Relaxed structures: I4/mcm BaTe2(101) on F-43m InP(110)

3 cells of BaTe2(101) on 5 of InP(110), with [010] along [1-1-2]; the film is strained by +3.0% and −4.2% in the plane and +0.9% along its normal. The learned potential PET-MAD placed the film on the substrate, for up to three pairs of terminations. DFT then relaxed up to 6 Å on each side of the interface, with the rest of the substrate held and the rest of the film rigid, and the same atoms of each slab alone.

The interface (24 Ba, 55 In, 55 P and 48 Te atoms), relaxed in r2SCAN+rVV10:
182
Lattice="4.162 5.886 0 -12.4861 11.772 0 0 0 57.6" pbc="T T F"
P -2.083 4.235 6.658
P 2.079 4.235 6.658
P -10.407 10.121 6.658
P -6.245 10.121 6.658
P -2.083 10.121 6.658
In -4.165 5.468 7.319
In -0.003 5.468 7.319
In -8.327 11.354 7.319
In -4.165 11.354 7.319
In -8.327 17.24 7.319
In -2.079 2.93 8.879
In -6.241 8.816 8.879
In -2.078 8.816 8.879
In -10.403 14.702 8.879
In -6.24 14.702 8.879
P 0.002 1.466 8.979
P -4.16 7.352 8.979
P 0.002 7.352 8.979
P -8.322 13.238 8.979
P -4.16 13.238 8.979
P -2.08 4.383 11.012
P 2.082 4.383 11.012
P -10.404 10.269 11.012
P -6.242 10.269 11.012
P -2.08 10.269 11.012
In -4.16 5.865 11.072
In 0.002 5.865 11.072
In -8.322 11.752 11.072
In -4.16 11.752 11.072
In -8.322 17.637 11.072
P 0 1.472 13.119
In -2.081 2.943 13.119
In 2.081 2.943 13.119
P -4.162 7.357 13.119
P 0 7.357 13.119
In -6.243 8.829 13.119
In -2.081 8.829 13.119
P -8.324 13.243 13.119
P -4.162 13.244 13.119
In -6.243 14.715 13.119
In 0 0 15.2
P -2.081 4.415 15.2
P 2.081 4.415 15.2
In -4.162 5.886 15.2
In 0 5.886 15.2
P -10.405 10.3 15.2
P -6.243 10.3 15.2
P -2.081 10.3 15.2
In -8.324 11.772 15.2
In -4.162 11.772 15.2
P 0 1.472 17.281
In -2.081 2.943 17.281
In 2.081 2.943 17.281
P -4.162 7.357 17.281
P 0 7.357 17.281
In -6.243 8.829 17.281
In -2.081 8.829 17.281
P -8.324 13.243 17.281
P -4.162 13.244 17.281
In -6.243 14.715 17.281
In 0 0 19.362
P -2.081 4.415 19.362
P 2.081 4.415 19.362
In -4.162 5.886 19.362
In 0 5.886 19.362
P -10.405 10.3 19.362
P -6.243 10.3 19.362
P -2.081 10.3 19.362
In -8.324 11.772 19.362
In -4.162 11.772 19.362
P 0 1.472 21.443
In -2.081 2.943 21.443
In 2.081 2.943 21.443
P -4.162 7.357 21.443
P 0 7.357 21.443
In -6.243 8.829 21.443
In -2.081 8.829 21.443
P -8.324 13.243 21.443
P -4.162 13.244 21.443
In -6.243 14.715 21.443
P -2.086 4.389 23.534
P 2.067 4.415 23.513
In -4.137 5.895 23.517
In 4.142 5.881 23.51
P -10.425 10.288 23.514
P -6.244 10.319 23.505
P -2.046 10.3 23.545
In -8.338 11.753 23.508
In -4.135 11.765 23.518
In -0.021 5.895 23.552
P -4.115 7.491 25.503
P 0.012 1.487 25.558
In -2.107 2.923 25.636
In 2.092 2.962 25.604
In -6.254 8.85 25.579
P -8.368 13.185 25.618
P -4.171 13.258 25.611
In -6.299 14.686 25.575
P 0.001 7.295 25.709
In -1.988 8.904 25.709
In -4.079 11.485 27.419
In -4.091 6.02 27.527
In -0.001 5.48 27.555
In 4.01 5.934 27.624
P -2.189 4.308 27.732
P -10.464 10.261 27.688
In -8.177 11.7 27.697
P 2.14 4.218 27.774
P -6.191 10.147 27.763
P -1.915 10.294 27.857
Te -6.519 14.1 29.208
Te -0.415 1.603 29.945
Te -3.619 7.432 29.93
Ba -3.628 3.874 30.522
Ba -9.309 15.863 30.746
Ba -6.214 9.63 30.808
Te -0.162 5.086 31.009
Te -2.872 10.948 31.012
Te -9.45 11.063 31.084
Te 0.244 7.177 32.824
Te -6.786 7.071 32.936
Te -9.312 13.14 32.917
Ba -0.378 2.34 33.308
Ba -3.148 8.182 33.342
Ba -5.924 14.186 33.31
Te -2.748 4.81 34.006
Te -5.479 10.77 34.09
Te -8.245 16.654 34.114
Te 2.08 3.903 35.584
Te -7.631 9.789 35.584
Te -0.695 9.789 35.584
Ba -0.279 6.41 36.247
Ba -9.991 12.296 36.247
Ba -3.054 12.296 36.247
Te -0.951 1.481 36.822
Te -3.726 7.367 36.822
Te -6.501 13.253 36.822
Te -0.765 3.722 38.469
Te -3.539 9.608 38.469
Te -6.314 15.494 38.469
Ba -4.207 4.679 39.047
Ba 2.729 4.679 39.047
Ba -6.982 10.565 39.047
Te -6.564 7.19 39.709
Te 0.373 7.19 39.709
Te -9.339 13.076 39.709
Te -1.744 6.221 41.243
Te -11.456 12.107 41.243
Te -4.519 12.107 41.243
Ba -1.329 2.842 41.906
Ba -4.104 8.728 41.906
Ba -6.878 14.614 41.906
Te 2.161 3.799 42.481
Te -7.55 9.685 42.481
Te -0.614 9.685 42.481
Te -4.589 6.04 44.128
Te 2.347 6.04 44.128
Te -7.364 11.926 44.128
Ba -1.095 6.997 44.706
Ba -10.807 12.883 44.706
Ba -3.87 12.883 44.706
Te -0.677 3.622 45.368
Te -3.452 9.508 45.368
Te -6.226 15.394 45.368
Te -5.6 8.547 46.867
Te 1.336 8.547 46.867
Te -8.375 14.433 46.867
Ba -5.092 5.202 47.578
Ba 1.845 5.202 47.578
Ba -7.867 11.088 47.578
Te -1.524 6.265 48.159
Te -11.236 12.151 48.159
Te -4.299 12.151 48.159
Te 1.51 2.683 49.973
Te -8.202 8.569 49.973
Te -1.265 8.569 49.973
Ba -1.974 3.292 50.272
Ba -4.749 9.178 50.272
Ba -7.523 15.064 50.272
Te -4.613 5.471 50.967
Te 2.324 5.471 50.967
Te -7.388 11.357 50.967

The strained slab of I4/mcm BaTe2(101) alone (24 Ba and 48 Te atoms), relaxed in r2SCAN+rVV10:
72
Lattice="4.162 5.886 0 -12.4861 11.772 0 0 0 34.56" pbc="T T F"
Te -0.934 1.927 6.744
Te -6.401 13.845 6.782
Te -4.431 7.672 7.168
Ba -6.639 10.507 7.33
Ba -9.133 15.992 7.479
Ba -3.585 3.936 7.661
Te -0.195 4.713 7.748
Te -3.103 10.599 7.958
Te -9.934 10.85 8.11
Te -6.383 7.187 9.073
Te 0.206 7.025 9.659
Te -9.474 13.21 9.691
Ba -0.398 2.276 10.207
Ba -6.019 14.065 10.214
Ba -3.035 8.157 10.351
Te -5.506 10.574 10.718
Te -2.676 4.825 10.943
Te -8.257 16.599 10.922
Te 2.103 3.883 12.439
Te -7.609 9.769 12.439
Te -0.672 9.769 12.439
Ba -0.257 6.39 13.102
Ba -9.968 12.276 13.102
Ba -3.031 12.276 13.102
Te -0.929 1.462 13.677
Te -3.703 7.348 13.677
Te -6.478 13.233 13.677
Te -0.742 3.702 15.324
Te -3.517 9.588 15.324
Te -6.292 15.474 15.324
Ba -4.185 4.659 15.902
Ba 2.752 4.659 15.902
Ba -6.96 10.545 15.902
Te -6.542 7.17 16.564
Te 0.395 7.17 16.564
Te -9.316 13.056 16.564
Te -1.722 6.201 18.098
Te -11.433 12.087 18.098
Te -4.497 12.087 18.098
Ba -1.307 2.822 18.761
Ba -4.081 8.708 18.761
Ba -6.856 14.594 18.761
Te 2.184 3.78 19.336
Te -7.528 9.665 19.336
Te -0.591 9.665 19.336
Te -4.567 6.02 20.983
Te 2.37 6.02 20.983
Te -7.341 11.906 20.983
Ba -1.073 6.977 21.56
Ba -10.784 12.863 21.56
Ba -3.847 12.863 21.56
Te -0.655 3.602 22.223
Te -3.429 9.488 22.223
Te -6.204 15.374 22.223
Te -5.578 8.527 23.721
Te 1.359 8.527 23.721
Te -8.352 14.413 23.721
Ba -5.07 5.182 24.433
Ba 1.867 5.182 24.433
Ba -7.844 11.068 24.433
Te -1.502 6.245 25.014
Te -11.213 12.131 25.014
Te -4.276 12.131 25.014
Te 1.532 2.663 26.828
Te -8.179 8.549 26.828
Te -1.242 8.549 26.828
Ba -1.951 3.272 27.127
Ba -4.726 9.158 27.127
Ba -7.501 15.044 27.127
Te -4.591 5.452 27.821
Te 2.346 5.452 27.821
Te -7.365 11.338 27.821
